Relaxed point defects in Nd6PbGe2S14 (P3)

Each is one defect in a periodic cell, named by the atoms that it adds and removes. Nearby atoms may have rearranged, and its site needn't be the most stable one. Unless it was free, the lattice is the bulk crystal's, which may come from another functional.

One interstitial H atom (Ge6HNd18Pb3S42, charge +1), loosely relaxed in r2SCAN:
70
Lattice="10.3782 0 -5.7833 -5.1891 8.9878 -5.7833 5.1891 8.9878 5.7833" pbc="T T T"
Pb 5.203 8.973 -10.092
Nd 5.78 5.754 -8.575
Nd 2.035 10.036 -8.575
Nd 7.815 11.108 -8.61
S 3.339 7.42 -8.523
S 7.501 8.193 -8.533
S 4.775 11.369 -8.336
S 7.126 3.688 -7.128
S -0.377 9.962 -7.104
S 8.837 13.313 -7.104
Nd 9.846 3.278 -5.939
Nd 2.687 6.854 -5.752
Nd -2.057 7.865 -5.769
Nd 8.297 7.872 -5.77
Nd 7.833 15.857 -5.776
S 5.644 6.572 -5.653
S 7.069 10.556 -5.657
S 2.918 9.82 -5.644
Nd 4.599 12.262 -5.588
S 1.571 4.668 -4.257
S 0.391 8.024 -4.252
S 10.763 8.016 -4.272
S 8.504 5.231 -4.22
Pb 5.215 8.971 -4.208
S 6.773 13.676 -4.22
S 3.266 14.341 -4.212
S 5.211 2.983 -4.024
S 0.033 11.98 -4.02
S 10.39 11.996 -4.017
Ge 0.012 6.007 -3.378
Ge 10.427 6.021 -3.357
Ge 5.214 15.012 -3.337
H 9.437 3.525 -3.122
Nd 2.553 2.117 -2.85
Nd 5.791 5.723 -2.804
S 7.533 8.137 -2.762
Nd 2.106 10.084 -2.793
Nd 12.471 10.112 -2.831
Nd 7.737 11.108 -2.813
Nd 0.582 14.744 -2.808
S 3.343 7.384 -2.741
S 4.766 11.395 -2.739
S 7.132 3.661 -1.317
S 3.643 4.303 -1.334
S -0.342 9.972 -1.314
S 10.036 9.963 -1.335
S 1.936 12.688 -1.329
S 8.838 13.299 -1.322
S 0.006 6.012 -1.188
S 10.39 5.979 -1.167
S 5.212 15 -1.156
Ge 5.2 2.988 -0.419
Ge 0.02 11.993 -0.411
Ge 10.398 11.975 -0.423
Nd 2.68 6.839 0.013
Nd 8.307 7.869 0.004
Nd 4.617 12.254 0.013
S 1.872 1.585 0.117
S 5.625 6.567 0.125
S 2.909 9.826 0.117
S 13.301 9.872 0.134
S 7.072 10.543 0.107
S 0.409 15.609 0.143
S 1.553 4.628 1.525
S 10.755 8.032 1.529
Pb 5.2 8.978 1.535
S 3.263 14.311 1.526
S 3.317 7.404 3.035
S 7.495 8.18 3.045
S 4.767 11.41 2.977

One interstitial H atom (Ge6HNd18Pb3S42, charge -1), loosely relaxed in r2SCAN:
70
Lattice="10.3782 0 -5.7833 -5.1891 8.9878 -5.7833 5.1891 8.9878 5.7833" pbc="T T T"
Pb 5.231 9.008 -9.993
Nd 5.819 5.763 -8.601
S 7.555 8.203 -8.56
Nd 2.131 10.097 -8.571
Nd 7.726 11.187 -8.604
S 3.364 7.397 -8.549
S 4.778 11.427 -8.525
S 7.159 3.694 -7.123
S -0.335 9.973 -7.114
S 8.829 13.396 -7.133
Nd 9.839 3.25 -5.761
Nd 2.727 6.849 -5.768
Nd -2.041 7.881 -5.772
Nd 8.342 7.908 -5.792
Nd 7.881 15.886 -5.777
S 5.699 6.606 -5.721
S 2.927 9.792 -5.668
S 7.078 10.611 -5.684
Nd 4.611 12.233 -5.746
S 1.582 4.653 -4.266
S 8.511 5.343 -4.27
S 10.785 8.058 -4.29
Pb 5.226 9.005 -4.253
S 6.775 13.675 -4.271
S 3.295 14.321 -4.265
S 0.421 7.983 -4.248
S 5.241 2.988 -4.036
S 0.02 11.983 -4.018
S 10.397 12.044 -4.036
Ge 0.011 5.972 -3.373
Ge 10.449 6.039 -3.391
Ge 5.225 15.009 -3.376
S 3.508 7.269 -2.899
Nd 0.595 14.752 -2.852
Nd 2.554 2.13 -2.814
Nd 5.885 5.726 -2.841
S 7.553 8.194 -2.776
Nd 12.514 10.133 -2.82
Nd 7.731 11.135 -2.83
Nd 2.081 9.918 -2.662
S 4.804 11.392 -2.74
S 3.686 4.32 -1.365
H 1.508 8.247 -1.418
S 10.049 9.983 -1.361
S 1.941 12.697 -1.375
S 7.15 3.661 -1.309
S -0.419 10.081 -1.308
S 8.867 13.311 -1.33
S -0.047 5.912 -1.193
S 10.417 6.01 -1.199
S 5.236 15.009 -1.189
Ge 5.205 2.998 -0.407
Ge 10.427 11.981 -0.433
Ge 0.012 12.08 -0.437
Nd 2.614 6.953 -0.164
Nd 8.329 7.881 -0.009
Nd 4.658 12.264 -0.016
S 1.91 1.58 0.124
S 5.669 6.611 0.072
S 13.305 9.853 0.14
S 7.108 10.557 0.122
S 0.457 15.607 0.115
S 2.983 9.94 0.183
S 1.615 4.713 1.484
S 10.782 8.038 1.519
S 3.273 14.295 1.493
Pb 5.223 8.986 1.556
S 3.341 7.46 3.049
S 7.541 8.169 3.038
S 4.811 11.389 3.053
